Relaxed surfaces of Ag2GeS3 (Cmc21)

Miller indices refer to the conventional cell with roughly a = 11.8 Å, b = 7.0 Å, c = 6.4 Å. A slab's termination, or an adsorbate's site, needn't be the most stable one. Unless it was free, the lattice is the bulk crystal's, which may come from another functional.

A (100) slab with H added as an adsorbate (8 Ag, 4 Ge, 1 H and 12 S atoms, net moment 1 μB), relaxed in r2SCAN with the first 12 atoms held:
25
Lattice="6.4509 0 0 0 7.0404 0 0 0 24.0042" pbc="T T F"
S 5.712 1.468 5.893
S 2.487 5.573 5.893
Ag 3.441 0.719 6.552
Ag 0.216 6.322 6.552
Ge 6.223 2.417 7.774
S 2.117 2.521 7.823
S 5.342 4.52 7.823
Ge 2.998 4.624 7.774
S 5.689 1.388 9.634
S 2.463 5.652 9.634
Ag 3.182 1.023 9.67
Ag 6.407 6.017 9.67
Ag 0.845 1.96 11.292
S 3.089 2.554 11.839
Ag 3.388 5.126 12.096
S 5.933 5.368 12.113
Ag 0.413 3.61 13.552
Ge 0.168 6.954 13.65
Ge 3.253 1.73 13.902
S 2.555 6.625 13.98
S 5.335 1.848 14.616
Ag 4.072 4.637 15.223
S 2.195 3.046 15.303
H 0.51 4.957 15.747
S 6.061 5.966 15.745

A (100) slab with H added as an adsorbate (8 Ag, 4 Ge, 1 H and 12 S atoms, net moment 1 μB), relaxed in r2SCAN with the first 12 atoms held:
25
Lattice="6.4509 0 0 0 7.0404 0 0 0 24.0042" pbc="T T F"
S 5.712 1.468 5.893
S 2.487 5.573 5.893
Ag 3.441 0.719 6.552
Ag 0.216 6.322 6.552
Ge 6.223 2.417 7.774
S 2.117 2.521 7.823
S 5.342 4.52 7.823
Ge 2.998 4.624 7.774
S 5.689 1.388 9.634
S 2.463 5.652 9.634
Ag 3.182 1.023 9.67
Ag 6.407 6.017 9.67
Ag 0.042 3.052 11.414
Ag 3.002 4.234 11.714
S 2.237 1.899 11.87
S 5.41 5.175 11.914
Ge 3.08 0.85 13.666
S 2.102 5.745 13.674
Ge 6.316 5.846 13.813
S 5.867 1.059 14.012
Ag 3.458 3.994 14.942
H 5.439 0.917 15.282
Ag 0.785 3.147 15.481
S 2.71 1.732 15.687
S 5.634 4.916 15.67

A (100) slab with H added as an adsorbate (8 Ag, 4 Ge, 1 H and 12 S atoms, net moment 1 μB), relaxed in r2SCAN with the first 12 atoms held:
25
Lattice="6.4509 0 0 0 7.0404 0 0 0 24.0042" pbc="T T F"
S 5.712 1.468 5.893
S 2.487 5.573 5.893
Ag 3.441 0.719 6.552
Ag 0.216 6.322 6.552
Ge 6.223 2.417 7.774
S 2.117 2.521 7.823
S 5.342 4.52 7.823
Ge 2.998 4.624 7.774
S 5.689 1.388 9.634
S 2.463 5.652 9.634
Ag 3.182 1.023 9.67
Ag 6.407 6.017 9.67
Ag 6.377 2.599 11.842
Ag 2.955 4.402 11.836
S 5.437 4.953 11.775
S 2.393 1.961 11.857
H 0.477 3.235 13.418
Ge 2.885 0.924 13.739
S 5.186 0.932 13.681
S 1.919 5.894 13.687
Ge 6.011 5.884 13.689
Ag 3.231 4.047 14.984
Ag 0.405 3.046 15.205
S 5.433 4.977 15.592
S 2.42 1.796 15.688

A (100) slab with H added as an adsorbate (8 Ag, 4 Ge, 1 H and 12 S atoms, net moment 1 μB), relaxed in r2SCAN with the first 12 atoms held:
25
Lattice="6.4509 0 0 0 7.0404 0 0 0 24.0042" pbc="T T F"
S 5.712 1.468 5.893
S 2.487 5.573 5.893
Ag 3.441 0.719 6.552
Ag 0.216 6.322 6.552
Ge 6.223 2.417 7.774
S 2.117 2.521 7.823
S 5.342 4.52 7.823
Ge 2.998 4.624 7.774
S 5.689 1.388 9.634
S 2.463 5.652 9.634
Ag 3.182 1.023 9.67
Ag 6.407 6.017 9.67
Ag 6.275 2.743 11.63
S 2.269 2.154 11.845
Ag 3.3 4.446 11.79
S 5.763 5.139 11.983
H 5.857 0.551 13.696
S 5.112 1.819 13.72
Ge 2.901 1.277 13.76
Ge 0.18 5.972 13.838
S 2.484 6.045 13.785
Ag 0.121 3.069 15.328
Ag 3.756 4.198 15.296
S 2.344 2.195 15.671
S 5.876 5.38 15.813

A (100) slab with H added as an adsorbate (8 Ag, 4 Ge, 1 H and 12 S atoms, net moment 1 μB), relaxed in r2SCAN with the first 12 atoms held:
25
Lattice="6.4509 0 0 0 7.0404 0 0 0 24.0042" pbc="T T F"
S 5.712 1.468 5.893
S 2.487 5.573 5.893
Ag 3.441 0.719 6.552
Ag 0.216 6.322 6.552
Ge 6.223 2.417 7.774
S 2.117 2.521 7.823
S 5.342 4.52 7.823
Ge 2.998 4.624 7.774
S 5.689 1.388 9.634
S 2.463 5.652 9.634
Ag 3.182 1.023 9.67
Ag 6.407 6.017 9.67
Ag 3.193 4.528 11.819
S 2.454 2.126 11.871
Ag 6.399 2.475 11.866
S 5.698 4.891 11.865
S 5.344 0.991 13.674
Ge 2.997 1.097 13.725
Ge 6.216 5.919 13.725
S 2.111 6.033 13.664
Ag 3.406 4.251 14.947
Ag 0.126 2.667 15.352
S 2.523 2.039 15.619
S 5.686 4.99 15.61
H 5.994 2.126 16.859

A (100) slab (8 Ag, 4 Ge and 12 S atoms), relaxed in r2SCAN with the first 12 atoms held:
24
Lattice="6.4509 0 0 0 7.0404 0 0 0 24.0042" pbc="T T F"
S 5.712 1.468 5.893
S 2.487 5.573 5.893
Ag 3.441 0.719 6.552
Ag 0.216 6.322 6.552
Ge 6.223 2.417 7.774
S 2.117 2.521 7.823
S 5.342 4.52 7.823
Ge 2.998 4.624 7.774
S 5.689 1.388 9.634
S 2.463 5.652 9.634
Ag 3.182 1.023 9.67
Ag 6.407 6.017 9.67
Ag 6.384 2.492 11.849
Ag 3.168 4.525 11.83
S 2.442 2.121 11.871
S 5.671 4.907 11.861
S 5.328 1.003 13.701
Ge 2.987 1.094 13.727
Ge 6.2 5.937 13.721
S 2.094 6.035 13.672
Ag 3.402 4.232 14.934
Ag 0.243 2.831 14.961
S 2.485 2.034 15.616
S 5.675 4.982 15.597

A (100) slab with H added as an adsorbate (8 Ag, 4 Ge, 1 H and 12 S atoms, net moment 1 μB), relaxed in HSE06+D4 with the first 12 atoms held:
25
Lattice="6.4509 0 0 0 7.0404 0 0 0 24.0042" pbc="T T F"
S 5.712 1.468 5.893
S 2.487 5.573 5.893
Ag 3.441 0.719 6.552
Ag 0.216 6.322 6.552
Ge 6.223 2.417 7.774
S 2.117 2.521 7.823
S 5.342 4.52 7.823
Ge 2.998 4.624 7.774
S 5.689 1.388 9.634
S 2.463 5.652 9.634
Ag 3.182 1.023 9.67
Ag 6.407 6.017 9.67
Ag 0.796 1.877 11.358
S 3.054 2.581 11.754
Ag 3.485 5.126 11.98
S 6.01 5.336 12.094
Ge 0.292 6.954 13.517
Ag 0.613 3.66 13.55
Ge 3.351 1.741 13.777
S 2.666 6.648 13.874
S 5.463 1.825 14.381
S 2.38 3.052 15.243
Ag 4.217 4.686 15.153
S 6.209 6.04 15.627
H 0.672 5.046 15.67

A (100) slab with N added as an adsorbate (8 Ag, 4 Ge, 1 N and 12 S atoms, net moment 1 μB), relaxed in RPBE with the first 16 atoms held:
25
Lattice="6.6244 0 0 0 7.1791 0 0 0 24.3918" pbc="T T F"
S 5.892 1.732 5.852
S 2.58 5.447 5.852
Ag 4.194 0.05 5.972
Ag 0.882 7.13 5.972
Ge 6.245 2.503 7.951
S 1.992 2.577 7.969
S 5.304 4.602 7.969
Ge 2.933 4.676 7.951
S 5.659 1.315 9.733
S 2.347 5.864 9.733
Ag 3.087 1.182 9.885
Ag 6.4 5.997 9.885
Ag 6.4 2.407 12.007
Ag 3.087 4.772 12.007
S 2.347 2.275 12.159
S 5.659 4.905 12.159
S 5.087 1.008 13.827
Ge 2.685 1.094 14.013
Ge 6.18 6.199 13.958
N 1.509 6.706 13.979
S 2.507 5.394 14.324
Ag 0.946 3.643 15.886
Ag 4.339 3.489 15.986
S 5.879 5.354 16.048
S 2.548 1.843 16.132

A (100) slab with N added as an adsorbate (8 Ag, 4 Ge, 1 N and 12 S atoms, net moment 1 μB), relaxed in RPBE with the first 16 atoms held:
25
Lattice="6.6244 0 0 0 7.1791 0 0 0 24.3918" pbc="T T F"
S 5.892 1.732 5.852
S 2.58 5.447 5.852
Ag 4.194 0.05 5.972
Ag 0.882 7.13 5.972
Ge 6.245 2.503 7.951
S 1.992 2.577 7.969
S 5.304 4.602 7.969
Ge 2.933 4.676 7.951
S 5.659 1.315 9.733
S 2.347 5.864 9.733
Ag 3.087 1.182 9.885
Ag 6.4 5.997 9.885
Ag 6.4 2.407 12.007
Ag 3.087 4.772 12.007
S 2.347 2.275 12.159
S 5.659 4.905 12.159
S 1.725 5.746 13.861
Ge 5.969 6.205 13.998
S 5.472 1.277 14.065
Ge 3.138 1.361 14.062
N 2.977 6.683 14.227
Ag 0.864 3.828 15.962
S 2.514 2.079 16.128
Ag 4.137 3.825 16.198
S 5.777 5.534 16.17

A (100) slab with N added as an adsorbate (8 Ag, 4 Ge, 1 N and 12 S atoms, net moment 1 μB), relaxed in RPBE with the first 16 atoms held:
25
Lattice="6.6244 0 0 0 7.1791 0 0 0 24.3918" pbc="T T F"
S 5.892 1.732 5.852
S 2.58 5.447 5.852
Ag 4.194 0.05 5.972
Ag 0.882 7.13 5.972
Ge 6.245 2.503 7.951
S 1.992 2.577 7.969
S 5.304 4.602 7.969
Ge 2.933 4.676 7.951
S 5.659 1.315 9.733
S 2.347 5.864 9.733
Ag 3.087 1.182 9.885
Ag 6.4 5.997 9.885
Ag 6.4 2.407 12.007
Ag 3.087 4.772 12.007
S 2.347 2.275 12.159
S 5.659 4.905 12.159
S 5.272 0.919 13.797
Ge 6.309 6.018 13.974
S 1.993 6.107 14.004
Ge 2.829 1.153 14.057
Ag 5.384 2.868 15.347
S 5.594 5.246 15.98
S 3.204 1.762 16.583
Ag 0.907 4.152 16.826
N 2.367 2.79 17.363

A (100) slab (8 Ag, 4 Ge and 12 S atoms), relaxed in RPBE with the first 16 atoms held:
24
Lattice="6.6244 0 0 0 7.1791 0 0 0 24.3918" pbc="T T F"
S 5.892 1.732 5.852
S 2.58 5.447 5.852
Ag 4.194 0.05 5.972
Ag 0.882 7.13 5.972
Ge 6.245 2.503 7.951
S 1.992 2.577 7.969
S 5.304 4.602 7.969
Ge 2.933 4.676 7.951
S 5.659 1.315 9.733
S 2.347 5.864 9.733
Ag 3.087 1.182 9.885
Ag 6.4 5.997 9.885
Ag 6.4 2.407 12.007
Ag 3.087 4.772 12.007
S 2.347 2.275 12.159
S 5.659 4.905 12.159
S 5.315 1.011 13.925
Ge 2.946 1.088 13.937
Ge 6.255 6.093 13.937
S 2.003 6.172 13.923
Ag 0.9 3.53 15.919
Ag 4.212 3.637 15.925
S 2.6 1.852 16.041
S 5.914 5.318 16.036

A (100) slab with O added as an adsorbate (8 Ag, 4 Ge, 1 O and 12 S atoms), relaxed in RPBE with the first 16 atoms held:
25
Lattice="6.6244 0 0 0 7.1791 0 0 0 24.3918" pbc="T T F"
S 5.892 1.732 5.852
S 2.58 5.447 5.852
Ag 4.194 0.05 5.972
Ag 0.882 7.13 5.972
Ge 6.245 2.503 7.951
S 1.992 2.577 7.969
S 5.304 4.602 7.969
Ge 2.933 4.676 7.951
S 5.659 1.315 9.733
S 2.347 5.864 9.733
Ag 3.087 1.182 9.885
Ag 6.4 5.997 9.885
Ag 6.4 2.407 12.007
Ag 3.087 4.772 12.007
S 2.347 2.275 12.159
S 5.659 4.905 12.159
S 1.604 6.277 13.277
S 5.428 1.252 14.035
Ge 6.07 6.196 13.963
Ge 3.146 1.515 14.102
O 2.581 6.952 14.437
Ag 0.95 3.924 16.042
S 2.67 2.284 16.176
Ag 4.268 4.037 16.177
S 5.96 5.691 16.163

A (100) slab with O added as an adsorbate (8 Ag, 4 Ge, 1 O and 12 S atoms), relaxed in RPBE with the first 16 atoms held:
25
Lattice="6.6244 0 0 0 7.1791 0 0 0 24.3918" pbc="T T F"
S 5.892 1.732 5.852
S 2.58 5.447 5.852
Ag 4.194 0.05 5.972
Ag 0.882 7.13 5.972
Ge 6.245 2.503 7.951
S 1.992 2.577 7.969
S 5.304 4.602 7.969
Ge 2.933 4.676 7.951
S 5.659 1.315 9.733
S 2.347 5.864 9.733
Ag 3.087 1.182 9.885
Ag 6.4 5.997 9.885
Ag 6.4 2.407 12.007
Ag 3.087 4.772 12.007
S 2.347 2.275 12.159
S 5.659 4.905 12.159
S 5.306 1.017 13.938
S 2.06 6.133 13.926
Ge 2.957 1.186 14
Ge 6.168 6.064 14.005
O 2.507 5.544 15.267
Ag 0.796 3.443 16.014
Ag 4.234 3.572 16.021
S 2.569 1.811 16.121
S 5.898 5.315 16.102

A (100) slab with CO added as an adsorbate (8 Ag, 1 C, 4 Ge, 1 O and 12 S atoms), relaxed in RPBE with the first 16 atoms held:
26
Lattice="6.6244 0 0 0 7.1791 0 0 0 24.3918" pbc="T T F"
S 5.892 1.732 5.852
S 2.58 5.447 5.852
Ag 4.194 0.05 5.972
Ag 0.882 7.13 5.972
Ge 6.245 2.503 7.951
S 1.992 2.577 7.969
S 5.304 4.602 7.969
Ge 2.933 4.676 7.951
S 5.659 1.315 9.733
S 2.347 5.864 9.733
Ag 3.087 1.182 9.885
Ag 6.4 5.997 9.885
Ag 6.4 2.407 12.007
Ag 3.087 4.772 12.007
S 2.347 2.275 12.159
S 5.659 4.905 12.159
S 5.305 1.009 13.922
Ge 2.936 1.088 13.941
Ge 6.248 6.091 13.941
S 1.993 6.169 13.921
Ag 0.872 3.53 15.927
Ag 4.184 3.646 15.931
S 2.579 1.857 16.041
S 5.892 5.32 16.04
C 3.176 6.129 19.44
O 3.359 7.167 19.875

A (100) slab (8 Ag, 4 Ge and 12 S atoms), relaxed in r2SCAN+rVV10:
24
Lattice="6.4146 0 0 0 7.0273 0 0 0 23.9382" pbc="T T F"
S 5.678 1.473 7.13
S 2.471 5.555 7.13
Ag 3.431 0.692 7.833
Ag 0.224 6.336 7.833
Ge 6.191 2.417 9.01
Ge 2.984 4.61 9.01
S 2.111 2.51 9.067
S 5.318 4.517 9.067
Ag 3.157 0.999 10.896
S 5.649 1.394 10.868
S 2.442 5.634 10.868
Ag 6.365 6.028 10.896
Ag 6.365 2.514 13.042
Ag 3.157 4.513 13.042
S 2.442 2.12 13.071
S 5.649 4.907 13.071
S 5.318 1.004 14.871
Ge 2.984 1.097 14.929
Ge 6.191 5.931 14.929
S 2.111 6.024 14.871
Ag 0.224 2.822 16.106
Ag 3.431 4.205 16.106
S 2.471 2.041 16.808
S 5.678 4.986 16.808

A (010) slab (12 Ag, 6 Ge and 18 S atoms), relaxed in r2SCAN+rVV10:
36
Lattice="6.4146 0 0 0 11.6789 0 0 0 22.9557" pbc="T T F"
S 1.991 0 7.11
S 2.703 4.045 7.392
S 2.703 7.634 7.392
Ge 0.066 0 7.988
Ag 0.394 3.698 8.059
Ag 0.394 7.981 8.059
S 5.316 1.783 8.318
S 5.316 9.896 8.318
Ge 3.107 5.839 8.535
Ag 2.714 1.862 8.712
S 5.5 5.839 8.68
Ag 2.714 9.817 8.712
Ag 0.064 1.795 10.57
Ag 0.064 9.884 10.57
S 2.226 5.839 10.688
Ge 6.308 5.839 10.796
S 2.515 1.865 11.194
S 2.515 9.814 11.194
S 5.722 3.975 11.762
S 5.722 7.704 11.762
Ge 3.101 0 12.16
S 5.433 0 12.268
Ag 3.271 4.044 12.386
Ag 3.271 7.635 12.386
Ag 5.921 3.978 14.244
Ag 5.921 7.701 14.244
S 2.293 0 14.276
Ge 6.314 0 14.421
S 2.109 4.056 14.638
S 2.109 7.623 14.638
Ag 3.602 2.141 14.897
Ag 3.602 9.537 14.897
Ge 3.273 5.839 14.968
S 5.91 1.794 15.563
S 5.91 9.885 15.563
S 5.199 5.839 15.846

A (310) slab (16 Ag, 8 Ge and 24 S atoms), relaxed in r2SCAN+rVV10 with the first 24 atoms held:
48
Lattice="6.4146 0 0 0 12.0504 0 0 0 29.2055" pbc="T T F"
Ag 0.007 11.557 11.533
Ge 6.236 7.52 11.734
S 2.154 7.615 11.682
Ag 0.007 3.685 11.824
S 2.492 11.237 11.789
S 2.492 3.297 11.959
S 5.699 7.534 13.841
Ag 3.215 7.147 13.976
S 5.699 11.645 14.011
S 5.361 3.217 14.118
Ge 3.029 3.311 14.066
Ag 3.215 11.325 14.267
Ag 0.007 5.41 14.938
Ge 6.236 1.373 15.14
S 2.154 1.468 15.087
S 2.492 5.09 15.195
Ag 0.007 9.588 15.229
S 2.492 9.201 15.365
S 5.699 1.387 17.246
Ag 3.215 0.999 17.381
S 5.699 5.498 17.416
S 5.361 9.12 17.524
Ge 3.029 9.215 17.471
Ag 3.215 5.178 17.673
S 5.496 11.955 7.2
Ag 3.117 11.726 8.123
S 2.07 1.945 8.2
S 2.557 9.325 8.536
Ge 0.137 1.139 8.61
Ag 0.334 10.371 8.647
Ag 3.048 1.286 10.494
S 5.581 1.644 10.473
S 5.803 5.776 10.521
Ge 3.033 9.445 10.652
S 5.366 9.358 10.696
Ag 3.543 5.467 11.412
Ag 0.336 11.268 17.793
S 2.158 7.377 18.509
Ge 6.241 7.289 18.554
S 2.373 3.04 18.733
Ag 6.255 3.399 18.712
S 2.595 10.959 18.685
Ge 3.345 3.545 20.595
Ag 3.542 6.364 20.559
S 5.764 7.41 20.67
S 5.277 2.739 21.006
Ag 6.324 5.009 21.082
S 2.289 4.78 22.005

A (100) slab (12 Ag, 6 Ge and 18 S atoms), relaxed in r2SCAN+rVV10 with the first 12 atoms held:
36
Lattice="6.4146 0 0 0 7.0273 0 0 0 29.7777" pbc="T T F"
S 2.492 2.117 13.039
S 5.699 4.911 13.039
Ag 0.007 2.521 13.109
Ag 3.215 4.506 13.109
S 5.361 1 14.889
Ge 3.029 1.108 14.889
Ge 6.236 5.919 14.889
S 2.154 6.028 14.889
S 2.492 2.117 16.738
Ag 0.007 2.521 16.669
Ag 3.215 4.506 16.669
S 5.699 4.911 16.738
S 5.73 1.48 7.138
S 2.523 5.548 7.138
Ag 3.487 0.687 7.823
Ag 0.28 6.34 7.823
Ge 6.243 2.421 9.021
Ge 3.036 4.607 9.021
S 2.165 2.505 9.064
S 5.372 4.522 9.064
Ag 3.222 0.974 10.869
S 5.704 1.413 10.887
S 2.497 5.615 10.887
Ag 0.015 6.054 10.869
Ag 3.222 0.974 18.909
S 5.704 1.413 18.891
S 2.497 5.615 18.891
Ag 0.015 6.054 18.909
S 2.165 2.505 20.713
S 5.372 4.522 20.713
Ge 6.243 2.421 20.757
Ge 3.036 4.607 20.757
Ag 3.487 0.687 21.955
Ag 0.28 6.34 21.955
S 5.73 1.48 22.64
S 2.523 5.548 22.64

A (101) slab (16 Ag, 8 Ge and 24 S atoms), relaxed in r2SCAN+rVV10 with the first 20 atoms held:
48
Lattice="7.0273 0 0 0 13.3246 0 0 0 25.0446" pbc="T T F"
S 5.63 4.365 10.442
S 4.911 11.027 10.442
S 2.514 2.581 11.036
S 1 9.243 11.036
Ag 0.993 4.652 11.109
Ag 2.521 11.314 11.109
Ge 4.622 3.002 11.803
Ge 5.919 9.664 11.803
S 5.63 1.123 12.222
S 4.911 7.785 12.222
Ag 0.993 1.531 12.822
Ag 2.521 8.194 12.822
S 1.397 5.909 13.253
S 2.117 12.571 13.253
S 4.513 4.125 13.847
S 6.028 10.787 13.847
Ag 6.035 6.196 13.92
Ag 4.506 12.858 13.92
Ge 2.406 4.546 14.614
Ge 1.108 11.208 14.614
S 1.189 2.535 7.41
S 2.324 9.198 7.41
S 4.332 0.932 8.021
S 6.209 7.594 8.021
Ag 1.702 4.661 8.259
Ag 1.812 11.323 8.259
Ag 6.037 2.677 8.621
Ag 4.504 9.339 8.621
Ge 2.412 1.44 8.881
Ge 1.102 8.102 8.881
S 2.313 6.427 9.68
S 1.2 13.089 9.68
Ag 5.703 0.071 9.882
Ag 4.838 6.734 9.882
S 1.238 2.743 15.04
S 2.275 9.406 15.04
Ag 6.027 3.621 15.835
Ag 4.514 10.284 15.835
Ag 2.494 0.8 15.973
Ag 1.02 7.462 15.973
S 4.957 1.043 16.086
S 5.584 7.706 16.086
S 2.617 5.558 16.678
S 0.897 12.22 16.678
Ge 4.821 5.896 16.935
Ge 5.72 12.558 16.935
S 5.876 4.539 18.127
S 4.665 11.201 18.127

A (011) slab (20 Ag, 10 Ge and 30 S atoms), relaxed in r2SCAN+rVV10 with the first 24 atoms held:
60
Lattice="9.5147 0 0 0 11.6789 0 0 0 26.8038" pbc="T T F"
S 6.082 0 11.15
S 6.603 3.99 11.131
S 6.603 7.689 11.131
Ge 1.994 5.839 11.723
Ag 2.035 1.78 11.938
Ag 2.035 9.899 11.938
S 9.363 5.839 12.497
S 9.297 1.849 13.015
S 9.297 9.83 13.015
Ge 5.115 0 13.216
Ag 5.326 4.06 13.276
Ag 5.326 7.619 13.276
S 4.008 1.849 13.5
S 3.487 5.839 13.518
S 4.008 9.83 13.5
Ge 8.914 0 14.091
Ag 8.954 4.06 14.306
Ag 8.954 7.619 14.306
S 6.768 0 14.866
S 6.702 3.99 15.384
S 6.702 7.689 15.384
Ag 2.731 1.78 15.645
Ge 2.52 5.839 15.585
Ag 2.731 9.899 15.645
Ge 1.229 0 8.007
Ag 7.008 1.542 8.103
S 4.652 1.751 8.094
S 4.652 9.928 8.094
Ag 7.008 10.137 8.103
S 9.302 1.747 8.536
S 9.302 9.932 8.536
S 8.377 5.839 8.643
Ag 0.438 4.047 9.115
Ag 0.438 7.632 9.115
Ge 4.433 0 9.413
Ag 4.624 3.551 9.789
Ag 4.624 8.128 9.789
S 2.355 0 10.206
S 2.36 3.991 10.616
S 2.36 7.687 10.616
Ge 7.714 5.839 10.73
Ag 8.095 1.794 10.796
Ag 8.095 9.885 10.796
S 0.882 0 15.84
S 1.4 3.967 15.88
S 1.4 7.712 15.88
Ge 6.227 5.839 16.516
Ag 6.475 1.779 16.727
Ag 6.475 9.9 16.727
S 4.096 5.839 17.198
Ag 9.086 4.309 17.46
Ag 9.086 7.37 17.46
S 4.209 1.934 17.732
S 4.209 9.745 17.732
Ge 9.431 0 17.955
Ge 3.451 0 18.153
S 8.371 1.875 18.297
S 8.371 9.804 18.297
S 7.42 5.839 18.402
S 1.662 0 19.403

A (111) slab (12 Ag, 6 Ge and 18 S atoms), relaxed in r2SCAN+rVV10 with the first 12 atoms held:
36
Lattice="6.8151 0 0 3.192 8.7979 0 0 0 26.6768" pbc="T T F"
S 8.111 7.111 11.59
Ag 4.636 4.11 11.651
Ag 5.802 8.149 12.035
S 5.928 2.206 12.623
Ag 1.586 2.854 12.989
S 4.487 6.183 13.073
Ge 2.383 6.513 13.505
S 2.759 0.901 14.014
Ge 4.863 1.353 14.316
S 8.133 4.878 14.463
S 9.142 8.278 15.034
Ag 5.66 5.284 15.087
S 1.188 2.331 7.103
S 2.185 5.948 8.027
Ag 8.071 8.111 8.137
Ag 6.103 3.262 8.245
S 4.318 1.549 8.568
Ge 2.153 1.874 8.931
Ag 4.197 7.007 9.005
S 5.849 5.196 9.675
Ge 8.019 5.405 9.91
S 1.248 0.315 10.215
Ag 5.525 0.726 10.609
S 2.284 3.576 10.659
S 4.87 2.955 16.045
Ag 4.649 8.755 15.979
Ag 2.712 4.359 16.51
S 5.931 6.944 17.088
S 1.245 2.211 17.168
Ag 8.571 7.605 17.367
Ge 6.027 2.362 17.943
Ge 4.74 5.581 18.221
Ag 3 1.218 18.397
S 2.671 5.66 18.674
S 5.221 0.669 19.063
S 5.896 4.123 19.364

A (023) slab (24 Ag, 12 Ge and 36 S atoms), relaxed in r2SCAN+rVV10 with the first 33 atoms held:
72
Lattice="11.6789 0 0 5.8395 12.3393 0 0 0 25.489" pbc="T T F"
Ag 4.06 2.852 10.853
Ag 7.619 2.852 10.853
S 5.839 6.976 10.857
S 9.83 7.491 10.939
S 13.528 7.491 10.939
Ge 11.679 8.632 10.873
S 11.679 0.599 10.983
Ag 7.619 8.827 10.972
Ag 15.739 8.827 10.972
S 3.99 0.435 11.478
S 7.689 0.435 11.478
Ge 11.679 12.192 12.461
S 11.679 3.974 12.683
Ge 5.839 5.63 12.7
Ag 7.619 12.19 12.68
Ag 15.739 12.19 12.68
S 3.99 4.489 12.765
S 7.689 4.489 12.765
Ag 9.899 5.825 12.798
Ag 13.459 5.825 12.798
S 11.679 9.937 12.809
S 7.689 9.773 13.304
S 15.669 9.773 13.304
Ge 5.839 9.19 14.288
S 5.839 0.972 14.51
Ge 11.679 2.628 14.526
Ag 9.899 9.188 14.506
Ag 13.459 9.188 14.506
S 1.849 1.488 14.592
S 9.83 1.488 14.592
Ag 4.06 2.824 14.625
Ag 7.619 2.824 14.625
S 5.839 6.935 14.636
S 4.037 0.87 6.905
S 7.642 0.87 6.905
S 11.679 0.586 7.134
S 4.067 6.155 7.526
S 7.612 6.155 7.526
Ge 5.839 1.656 7.688
Ag 2.041 1.754 7.929
Ag 9.638 1.754 7.929
Ag 4.208 8.453 8.128
Ag 7.471 8.453 8.128
Ge 5.839 5.695 8.722
Ge 5.839 11.722 8.928
S 11.679 9.81 9.012
S 7.734 10.588 9.122
S 15.624 10.588 9.122
Ag 10.113 11.823 9.107
Ag 13.245 11.823 9.107
S 5.839 3.39 9.19
Ag 9.404 5.825 9.209
Ag 13.954 5.825 9.209
S 1.84 3.449 9.656
S 9.839 3.449 9.656
Ge 11.679 2.83 10.653
S 9.811 6.832 15.192
S 13.547 6.832 15.192
Ge 11.679 5.9 15.592
Ag 4.019 5.638 15.786
Ag 7.66 5.638 15.786
Ag 7.623 11.68 15.845
Ag 15.735 11.68 15.845
S 5.839 9.961 16.342
S 11.679 3.909 16.422
Ge 11.679 11.816 16.364
S 9.841 10.691 16.517
S 13.517 10.691 16.517
S 3.897 3.66 17.157
S 7.782 3.66 17.157
Ge 5.839 2.831 17.396
S 5.839 0.835 18.214

A (112) slab (16 Ag, 8 Ge and 24 S atoms), relaxed in r2SCAN+rVV10 with the first 19 atoms held:
48
Lattice="6.8151 0 0 -0.4311 13.6445 0 0 0 25.4233" pbc="T T F"
Ag 1.013 9.103 10.849
S 1.318 0.595 10.927
S 2.305 6.988 11.156
Ag 5.66 0.78 11.648
Ag 4.778 7.483 11.711
S 4.488 11.965 11.756
S 5.951 5.305 12.053
Ge 1.24 5.636 12.485
Ag 2.179 12.804 12.511
S 2.327 3.631 12.562
S 0.864 10.609 12.862
Ge 5.575 10.782 13.377
Ag 4.636 3.789 13.679
S 4.51 8.925 13.758
S 5.928 1.673 13.987
Ag 1.586 2.169 14.542
Ag 2.037 9.11 14.479
S 1.296 6.65 14.587
S 2.328 13.635 14.884
S 0.823 7.658 7.113
S 4.329 5.893 7.944
Ge 5.853 7.34 8.118
S 5.574 12.07 8.202
S 1.198 3.59 8.838
Ag 1.825 6.049 8.792
Ag 4.931 0.411 8.924
S 2.403 10.341 9.007
Ag 1.071 12.316 9.403
Ag 5.799 4.62 9.543
Ge 4.415 10.844 9.566
S 5.571 8.871 9.853
S 4.429 2.422 10.069
Ge 2.243 2.545 10.407
Ge 4.9 0.318 15.386
Ag 5.84 7.504 15.422
S 5.49 11.866 15.39
S 4.481 5.324 15.715
Ag 1.221 11.615 15.772
Ge 2.372 5.519 16.242
Ag 4.17 9.886 16.463
Ag 5.604 3.332 16.625
S 1.287 3.685 16.76
Ag 3.092 2.198 17.168
S 5.142 0.971 17.479
Ge 1.027 8.597 17.656
S 2.094 10.454 17.723
S 5.763 8.326 17.838
S 2.43 6.95 18.001

A (110) slab (8 Ag, 4 Ge and 12 S atoms), relaxed in r2SCAN+rVV10:
24
Lattice="6.4146 0 0 0 6.8151 0 0 0 24.7297" pbc="T T F"
S 2.142 4.555 7.022
S 5.685 2.226 7.114
Ge 0.222 4.023 7.757
Ag 3.374 2.597 8.003
S 5.605 5.377 9.092
Ag 6.369 1.006 9.217
Ag 3.074 5.216 9.302
S 2.46 0.88 9.586
Ag 6.347 4.236 11.213
Ge 2.977 1.932 11.424
S 5.322 1.866 11.47
S 2.441 4.044 11.454
Ge 6.185 0.829 13.305
S 2.115 0.895 13.26
S 5.648 5.532 13.275
Ag 3.14 5.34 13.517
S 5.668 1.881 15.144
Ag 6.281 4.36 15.428
Ag 3.161 1.755 15.512
S 2.398 4.199 15.638
Ag 0.167 0.164 16.726
Ge 3.429 5.553 16.972
S 2.478 0.535 17.615
S 5.35 5.021 17.708
